Relaxed structures from a DFT study of these cases:
- N in place of one Rh atom 0.5 Å below the Si-terminated MnP-type RhSi(011) surface; axes b < a < c
- N in place of one Rh atom 0.8 Å below the Si-terminated MnP-type RhSi(011) surface; axes b < a < c
- N in place of one Rh atom 3.3 Å below the Si-terminated MnP-type RhSi(011) surface; axes b < a < c

They can include metastable forms, forms that only their symmetry keeps from distorting, and reference structures, such as a clean host or a free molecule. Many lattices were held, and may come from another functional. Learned potentials proposed many of the starting structures, and made any amorphous part.

A slab (1 N, 31 Rh and 32 Si atoms), relaxed in rev-vdW-DF2 with the first 20 atoms held:
64
Lattice="9.0261 0 0 -2.1576 8.7645 0 0 0 23.6" pbc="T T F"
Si 0.008 1.305 5.5
Si 6.682 4.062 5.5
Si 3.442 5.688 5.5
Si 1.09 8.444 5.5
Rh -0.078 3.615 6.226
Rh 4.418 3.594 6.226
Rh -1.174 7.976 6.226
Rh 3.356 7.998 6.226
Rh 2.271 1.739 6.491
Rh 6.801 1.761 6.491
Rh 1.209 6.143 6.491
Rh 5.705 6.121 6.491
Si 4.537 1.292 7.217
Si 2.185 4.05 7.217
Si -1.054 5.675 7.217
Si 5.619 8.432 7.217
Si 1.077 0.468 8.293
Si 7.751 3.225 8.293
Si 4.511 4.85 8.293
Si 2.159 7.607 8.293
Rh 4.463 7.148 9.045
Rh 5.503 2.736 9.058
Rh 1.024 2.766 9.066
Rh -0.097 7.121 9.064
Rh 3.348 0.875 9.282
Rh 7.895 0.929 9.278
Rh 2.302 5.308 9.271
Rh 6.778 5.27 9.269
Si 5.648 0.443 9.972
Si 3.264 3.194 10.004
Si 0.04 4.825 9.987
Si 6.692 7.584 10.029
Si -0.194 2.375 11.109
Si 5.601 4.028 11.097
Si 3.249 6.75 11.099
Si -0.019 8.392 11.112
Rh 2.039 1.941 11.85
Rh 6.572 1.927 11.838
Rh 0.967 6.28 11.814
Rh 5.502 6.321 11.854
Rh 4.418 0.043 11.956
Rh 7.856 4.445 12.008
Rh 3.361 4.45 12.049
Rh 8.938 0.085 12.086
Si 4.351 2.352 12.684
Si 1.078 3.989 12.844
Si -1.254 6.746 12.804
Si 4.512 8.39 12.819
Si 1.187 7.515 13.911
Si 6.938 3.154 13.953
Si 4.421 5.641 13.998
Si 0.943 1.455 14.057
Rh 3.327 1.075 14.317
Rh 2.166 5.332 14.558
Rh 6.756 5.405 14.558
Rh 7.636 1.007 14.684
Rh -1.095 7.94 14.829
Rh 3.404 7.939 14.818
Rh 0.107 3.508 14.949
Si 5.657 7.429 15.312
Si 5.342 1.55 15.426
Si 2.653 3.236 15.422
Si -0.03 5.879 15.38
N 3.948 2.358 16.103

A slab (1 N, 31 Rh and 32 Si atoms), relaxed in rev-vdW-DF2 with the first 20 atoms held:
64
Lattice="9.0261 0 0 -2.1576 8.7645 0 0 0 23.6" pbc="T T F"
Si 0.008 1.305 5.5
Si 6.682 4.062 5.5
Si 3.442 5.688 5.5
Si 1.09 8.444 5.5
Rh -0.078 3.615 6.226
Rh 4.418 3.594 6.226
Rh -1.174 7.976 6.226
Rh 3.356 7.998 6.226
Rh 2.271 1.739 6.491
Rh 6.801 1.761 6.491
Rh 1.209 6.143 6.491
Rh 5.705 6.121 6.491
Si 4.537 1.292 7.217
Si 2.185 4.05 7.217
Si -1.054 5.675 7.217
Si 5.619 8.432 7.217
Si 1.077 0.468 8.293
Si 7.751 3.225 8.293
Si 4.511 4.85 8.293
Si 2.159 7.607 8.293
Rh 5.481 2.747 9.021
Rh 1.03 2.768 9.048
Rh -0.093 7.128 9.071
Rh 4.456 7.15 9.062
Rh 7.898 0.924 9.234
Rh 3.342 0.88 9.296
Rh 2.311 5.309 9.278
Rh 6.782 5.269 9.267
Si 5.625 0.434 9.982
Si 3.259 3.181 10.031
Si 0.051 4.829 9.977
Si 6.702 7.597 10.022
Si -0.143 2.349 11.088
Si 5.573 4.019 11.089
Si 3.219 6.796 11.116
Si 0.012 8.405 11.138
Rh 6.592 1.917 11.642
Rh 0.958 6.293 11.825
Rh 5.495 6.329 11.806
Rh 2.076 1.94 11.91
Rh 4.434 0.085 12.044
Rh 7.851 4.435 11.979
Rh 3.355 4.475 12.033
Rh 8.955 0.076 12.1
Si 1.083 3.983 12.816
Si -1.296 6.695 12.803
Si 4.544 8.459 12.843
Si 4.452 2.526 12.994
Si 7.137 2.873 13.739
Si 4.322 5.825 13.9
Si 1.186 7.498 13.954
Si 0.965 1.321 14.074
N 5.513 3.213 14.414
Rh 3.318 1.056 14.514
Rh 6.609 5.257 14.541
Rh 2.127 5.286 14.555
Rh 7.772 0.854 14.816
Rh 3.408 7.921 14.808
Rh 0.058 3.47 14.902
Rh -1.109 7.775 14.852
Si 2.428 3.083 15.231
Si 5.491 1.6 15.293
Si -0.104 5.759 15.332
Si 5.632 7.304 15.401

A slab (1 N, 31 Rh and 32 Si atoms), relaxed in rev-vdW-DF2 with the first 20 atoms held:
64
Lattice="9.0261 0 0 -2.1576 8.7645 0 0 0 23.6" pbc="T T F"
Si 0.008 1.305 5.5
Si 6.682 4.062 5.5
Si 3.442 5.688 5.5
Si 1.09 8.444 5.5
Rh -0.078 3.615 6.226
Rh 4.418 3.594 6.226
Rh -1.174 7.976 6.226
Rh 3.356 7.998 6.226
Rh 2.271 1.739 6.491
Rh 6.801 1.761 6.491
Rh 1.209 6.143 6.491
Rh 5.705 6.121 6.491
Si 4.537 1.292 7.217
Si 2.185 4.05 7.217
Si -1.054 5.675 7.217
Si 5.619 8.432 7.217
Si 1.077 0.468 8.293
Si 7.751 3.225 8.293
Si 4.511 4.85 8.293
Si 2.159 7.607 8.293
Rh -0.096 7.123 9.042
Rh 5.496 2.745 9.06
Rh 1.025 2.763 9.059
Rh 4.462 7.145 9.063
Rh 3.349 0.88 9.275
Rh 7.899 0.924 9.266
Rh 2.307 5.303 9.286
Rh 6.781 5.269 9.281
Si 5.646 0.442 9.962
Si 3.259 3.195 10.014
Si 0.04 4.827 9.973
Si 6.7 7.588 10.036
Si -0.182 2.354 11.105
Si 5.579 4.033 11.105
Si 3.251 6.757 11.115
Si -0.003 8.385 11.097
Rh 2.088 1.933 11.84
Rh 6.563 1.915 11.774
Rh 0.982 6.291 11.823
Rh 5.504 6.327 11.865
Rh 4.419 0.072 11.959
Rh 7.845 4.441 11.99
Rh 8.99 0.07 12.092
Rh 3.335 4.488 12.097
Si 4.348 2.359 12.754
Si 1.069 3.99 12.75
Si -1.231 6.715 12.775
Si 4.523 8.414 12.81
Si 6.782 3.127 13.901
Si 1.342 7.496 13.893
Si 4.253 5.837 14.01
Si 1.023 1.511 14.058
Rh 3.327 1.02 14.465
Rh 6.714 5.455 14.546
Rh 7.759 0.978 14.583
Rh -0.023 3.567 14.771
Rh 4.478 3.592 14.754
Rh -0.95 7.913 14.782
Rh 3.458 7.939 14.859
Si 5.741 7.485 15.267
Si 5.503 1.516 15.362
Si 2.283 3.848 15.412
Si -0.216 5.878 15.567
N 1.15 4.979 16.026

A slab (1 N, 31 Rh and 32 Si atoms), relaxed in rev-vdW-DF2 with the first 20 atoms held:
64
Lattice="9.0261 0 0 -2.1576 8.7645 0 0 0 23.6" pbc="T T F"
Si 0.008 1.305 5.5
Si 6.682 4.062 5.5
Si 3.442 5.688 5.5
Si 1.09 8.444 5.5
Rh -0.078 3.615 6.226
Rh 4.418 3.594 6.226
Rh -1.174 7.976 6.226
Rh 3.356 7.998 6.226
Rh 2.271 1.739 6.491
Rh 6.801 1.761 6.491
Rh 1.209 6.143 6.491
Rh 5.705 6.121 6.491
Si 4.537 1.292 7.217
Si 2.185 4.05 7.217
Si -1.054 5.675 7.217
Si 5.619 8.432 7.217
Si 1.077 0.468 8.293
Si 7.751 3.225 8.293
Si 4.511 4.85 8.293
Si 2.159 7.607 8.293
Rh -0.101 7.125 9.036
Rh 5.499 2.739 9.061
Rh 1.018 2.766 9.054
Rh 4.466 7.145 9.062
Rh 3.35 0.875 9.281
Rh 7.904 0.921 9.28
Rh 2.309 5.301 9.283
Rh 6.779 5.265 9.279
Si 5.647 0.448 9.973
Si 3.256 3.189 10.008
Si 0.038 4.835 9.967
Si 6.7 7.58 10.034
Si -0.201 2.367 11.102
Si 5.562 4.039 11.098
Si 3.238 6.767 11.109
Si -0.018 8.395 11.103
Rh 2.079 1.938 11.834
Rh 6.547 1.937 11.79
Rh 0.958 6.304 11.785
Rh 5.502 6.336 11.848
Rh 4.408 0.053 11.936
Rh 7.82 4.459 11.98
Rh 8.973 0.098 12.066
Rh 3.316 4.507 12.072
Si 1.067 4.005 12.668
Si 4.314 2.348 12.752
Si -1.224 6.739 12.785
Si 4.512 8.439 12.775
Si 6.693 3.204 13.909
Si 4.226 5.873 13.967
Si 0.989 1.634 14.104
Si 1.253 7.213 14.057
Rh 3.279 0.941 14.378
Rh 7.686 1.102 14.514
Rh 6.618 5.507 14.51
Rh 4.366 3.619 14.725
Rh -0.043 3.748 14.679
Rh -1.11 8.035 14.735
Rh 3.404 7.987 14.793
Si 5.656 7.586 15.219
Si 5.385 1.55 15.318
Si 2.194 4.2 15.315
N 1.145 5.647 15.26
Si -0.491 6.052 15.766

A slab (1 N, 31 Rh and 32 Si atoms), relaxed in rev-vdW-DF2 with the first 20 atoms held:
64
Lattice="9.0261 0 0 -2.1576 8.7645 0 0 0 23.6" pbc="T T F"
Si 0.008 1.305 5.5
Si 6.682 4.062 5.5
Si 3.442 5.688 5.5
Si 1.09 8.444 5.5
Rh -0.078 3.615 6.226
Rh 4.418 3.594 6.226
Rh -1.174 7.976 6.226
Rh 3.356 7.998 6.226
Rh 2.271 1.739 6.491
Rh 6.801 1.761 6.491
Rh 1.209 6.143 6.491
Rh 5.705 6.121 6.491
Si 4.537 1.292 7.217
Si 2.185 4.05 7.217
Si -1.054 5.675 7.217
Si 5.619 8.432 7.217
Si 1.077 0.468 8.293
Si 7.751 3.225 8.293
Si 4.511 4.85 8.293
Si 2.159 7.607 8.293
Rh 5.504 2.719 9.077
Rh 1.021 2.767 9.057
Rh -0.082 7.108 9.059
Rh 4.456 7.14 9.056
Rh 3.319 0.896 9.231
Rh 7.891 0.931 9.286
Rh 2.308 5.302 9.274
Rh 6.777 5.256 9.284
Si 5.594 0.438 9.971
Si 3.279 3.186 9.998
Si 0.042 4.817 9.984
Si 6.724 7.584 10.009
Si -0.2 2.363 11.099
Si 5.582 4.003 11.109
Si 3.227 6.829 11.128
Si 0.12 8.416 11.106
N 3.293 8.69 11.682
Rh 2.129 1.938 11.787
Rh 0.979 6.298 11.782
Rh 5.534 6.307 11.812
Rh 6.52 1.925 11.869
Rh 8.981 0.1 12.026
Rh 7.865 4.398 12.013
Rh 3.349 4.508 12.004
Si -1.223 6.739 12.738
Si 4.309 2.406 12.826
Si 1.11 3.998 12.784
Si 4.594 8.316 12.844
Si 0.974 1.445 13.94
Si 1.286 7.548 13.854
Si 6.814 3.135 13.992
Si 4.41 5.797 13.961
Rh 3.328 1.057 14.537
Rh 2.145 5.332 14.547
Rh 6.757 5.455 14.536
Rh 7.729 0.94 14.555
Rh 0.018 3.534 14.815
Rh -1.024 7.952 14.752
Rh 4.554 3.566 14.87
Rh 3.464 7.875 14.86
Si 5.534 1.436 15.31
Si 2.29 3.085 15.322
Si -0.031 5.879 15.286
Si 5.761 7.458 15.346

A slab (1 N, 31 Rh and 32 Si atoms), relaxed in rev-vdW-DF2 with the first 20 atoms held:
64
Lattice="9.0261 0 0 -2.1576 8.7645 0 0 0 23.6" pbc="T T F"
Si 0.008 1.305 5.5
Si 6.682 4.062 5.5
Si 3.442 5.688 5.5
Si 1.09 8.444 5.5
Rh -0.078 3.615 6.226
Rh 4.418 3.594 6.226
Rh -1.174 7.976 6.226
Rh 3.356 7.998 6.226
Rh 2.271 1.739 6.491
Rh 6.801 1.761 6.491
Rh 1.209 6.143 6.491
Rh 5.705 6.121 6.491
Si 4.537 1.292 7.217
Si 2.185 4.05 7.217
Si -1.054 5.675 7.217
Si 5.619 8.432 7.217
Si 1.077 0.468 8.293
Si 7.751 3.225 8.293
Si 4.511 4.85 8.293
Si 2.159 7.607 8.293
Rh 1.017 2.766 9.024
Rh -0.079 7.11 9.041
Rh 5.51 2.726 9.067
Rh 4.407 7.168 9.134
Rh 3.322 0.896 9.242
Rh 7.893 0.915 9.265
Rh 2.309 5.26 9.275
Rh 6.765 5.283 9.279
Si 3.295 3.166 10.043
Si 0.039 4.824 9.964
Si 6.733 7.598 10.02
Si 5.576 0.454 10.051
Si -0.064 2.384 11.088
Si 5.646 4.016 11.131
Si 3.25 6.544 11.113
Si 0.132 8.364 11.109
Rh 6.758 2.044 11.775
Rh 1.032 6.299 11.784
N 5.413 0.405 11.882
Rh 2.181 1.846 11.86
Rh 5.496 6.342 11.856
Rh -1.067 4.473 12.007
Rh 9.002 0.068 12.06
Rh 3.431 4.389 12.107
Si 4.406 1.751 12.659
Si -1.19 6.732 12.801
Si 1.146 3.962 12.875
Si 4.566 8.363 12.878
Si 1.358 7.36 13.913
Si 1.047 1.293 14.01
Si 6.992 3.016 13.953
Si 4.485 5.695 14.009
Rh 4.644 3.347 14.519
Rh 3.393 0.867 14.578
Rh 6.827 5.325 14.572
Rh 7.83 0.82 14.674
Rh 2.251 5.193 14.688
Rh 0.127 3.396 14.934
Rh -0.938 7.795 14.866
Rh 3.529 7.772 14.912
Si 5.615 1.356 15.32
Si 2.437 2.93 15.309
Si 0.041 5.722 15.362
Si 5.823 7.333 15.378
